Relaxed point defects in Ag2Pt3PdS8 (P2/m)

Each is one defect in a periodic cell, named by the atoms that it adds and removes. Nearby atoms may have rearranged, and its site needn't be the most stable one. Unless it was free, the lattice is the bulk crystal's, which may come from another functional.

Pt in place of one Ag atom (Ag7Pd4Pt13S32, charge +2, atomic moments summing to 0.8 μB), relaxed in r2SCAN+rVV10:
56
Lattice="3.148 -7.1432 6.0253 -3.148 -7.1432 -6.0253 12.4881 0 0.0599" pbc="T T T"
S 0.85 -7.131 -4.71
S 7.154 -7.125 -4.595
Pt 9.385 -7.073 -3.686
Ag 3.207 -7.139 -3.591
Pd 10.891 -3.609 -2.961
Pd 10.91 -10.682 -2.949
Ag -0.184 -7.153 -2.438
Ag 6.136 -7.159 -2.237
S 8.599 -7.206 -1.445
S 5.085 -12.317 -1.334
S 11.355 -12.288 -1.317
S 5.066 -9.17 -1.314
S 11.334 -9.131 -1.274
S 2.229 -7.145 -1.288
S 11.352 -5.151 -1.304
S 5.074 -5.129 -1.315
S 5.058 -1.979 -1.306
S 11.338 -2.01 -1.314
S 8.331 -10.767 -1.194
S 2.073 -10.728 -1.231
S 2.064 -3.542 -1.211
S 8.336 -3.528 -1.191
Pt 3.118 -12.498 -0.011
Pt 0.001 -10.721 0.003
Pt 6.248 -10.749 0.028
Pt 3.099 -8.963 0.02
Pt 9.353 -8.97 0.016
Pt 9.378 -5.356 -0.03
Pt 3.109 -5.321 0.01
Pt 6.247 -3.549 0.035
Pt 3.087 -1.777 0.032
Pt 9.436 -12.48 0.064
Pt 12.48 -3.56 0.076
Pt 9.425 -1.816 0.084
S 1.114 -12.368 1.324
S 4.149 -10.733 1.255
S 10.414 -10.696 1.303
S 10.206 -7.151 1.306
S 3.944 -7.141 1.312
S 7.419 -5.165 1.338
S 4.148 -3.556 1.263
S 10.398 -3.626 1.289
S 7.445 -12.312 1.392
S 1.149 -9.144 1.363
S 7.397 -9.144 1.364
S 1.156 -5.135 1.361
S 7.436 -1.982 1.405
S 1.097 -1.915 1.412
Ag 6.301 -7.14 2.325
Ag 12.567 -7.136 2.435
Pd 7.812 -10.705 3.046
Pd 7.827 -3.596 3.032
Ag 3.086 -7.157 3.681
Ag 9.337 -7.166 3.672
S 5.441 -7.148 4.701
S 11.711 -7.153 4.797

Ag in place of one Pd atom (Ag17Pd7Pt24S64, charge -1), relaxed in r2SCAN+rVV10:
112
Lattice="0.0519 -7.1432 12.0206 0.0519 7.1432 12.0206 -12.4881 -7.1432 -0.0599" pbc="T T T"
Ag -12.363 -7.138 2.401
Pd -4.684 -3.572 2.974
Ag -9.464 -7.137 3.507
Ag -3.204 -0.007 3.575
S -4.262 -5.152 4.628
S -4.263 -1.99 4.628
S -7.287 -3.573 4.738
S -0.837 0.017 4.748
S -10.46 -5.25 4.775
Pt -12.446 -5.345 6.031
Pt -6.219 -5.33 5.972
Pt -9.338 -3.571 6.008
Pt -3.097 -3.572 5.986
Pt -6.217 -1.814 5.971
Pt 0.026 -1.819 6.015
S -11.41 -10.715 7.197
S -5.168 -3.571 7.219
S -11.605 -7.177 7.299
S -5.33 -7.14 7.261
S -8.15 -5.156 7.336
S -1.941 -5.165 7.335
S -11.398 -3.571 7.265
S -8.151 -1.988 7.334
S -1.942 -1.98 7.334
S -5.331 -0.003 7.262
S -1.947 1.993 7.374
Ag -9.206 -7.144 8.349
Ag -2.981 0.001 8.434
Pd -7.736 -3.572 8.994
Pd -1.553 -3.572 8.991
Pd -1.546 3.572 9.032
Ag -6.308 -7.144 9.552
Ag -6.309 0.001 9.552
Ag -0.083 0 9.637
S -7.342 -9.136 10.613
S -10.173 -7.11 10.627
S -1.139 -1.987 10.649
S -10.172 -0.031 10.628
S -7.339 1.995 10.614
S -10.378 -10.715 10.663
S -3.957 -7.141 10.724
S -7.346 -5.163 10.652
S -1.138 -5.156 10.65
S -10.366 -3.571 10.73
S -7.347 -1.978 10.651
S -3.958 -0.003 10.725
S -1.122 1.99 10.686
S -1.123 5.154 10.686
S -4.121 -3.572 10.766
S -4.132 3.572 10.773
Pt -9.331 -8.941 11.896
Pt -6.204 -10.713 11.994
Pt -9.314 -5.325 11.972
Pt -3.072 -5.329 12.014
Pt -6.191 -3.571 11.999
Pt 0.05 -3.573 11.977
Pt -9.312 -1.817 11.971
Pt -3.069 -1.814 12.013
Pt -3.084 1.813 12.018
Pt 0.047 3.571 12.031
Pt -3.081 5.332 12.018
S -11.315 -12.397 13.15
S -8.318 -10.714 13.179
S -11.317 -9.037 13.151
S -8.451 -7.16 13.24
S -8.264 -3.571 13.232
S -2.001 -3.571 13.247
S -8.45 0.018 13.241
S -5.046 -9.125 13.347
S -2.194 -7.146 13.306
S -11.27 -5.157 13.316
S -11.272 -1.987 13.315
S -2.196 0.004 13.306
S -5.046 1.983 13.347
S -2.031 3.572 13.266
S -5.026 -5.153 13.358
S -5.026 -1.992 13.358
Ag -12.314 -7.148 14.417
Ag -6.084 -7.136 14.411
Ag -6.083 -0.008 14.411
Ag -10.873 -10.717 14.973
Pd -10.862 -3.572 14.973
Pd -4.604 -3.572 15.012
Ag -9.413 -7.15 15.527
Ag -3.153 0.007 15.596
S -10.453 -5.156 16.632
S -10.454 -1.986 16.631
S -7.042 -7.141 16.7
S -4.19 -5.161 16.66
S -7.205 -3.572 16.741
S -4.19 -1.983 16.659
S -7.041 -0.004 16.7
S -10.411 -9.036 16.793
S -0.918 -3.572 16.827
S -0.786 -0.018 16.766
S -0.972 3.571 16.774
Pt -12.395 -8.944 18.049
Pt -6.155 -5.332 17.989
Pt -9.283 -3.572 17.975
Pt -3.032 -3.573 18.013
Pt -6.152 -1.813 17.989
Pt 0.076 1.817 18.036
S -5.104 -3.572 19.233
S -11.552 -7.113 19.317
S -8.113 -5.154 19.321
S -8.114 -1.99 19.32
S -1.897 -1.995 19.393
Ag -9.154 -7.145 20.371
Ag -2.928 -0.001 20.454
Pd -7.69 -3.572 20.975
Ag -0.031 0.002 21.655
Pt -9.277 -5.344 23.918
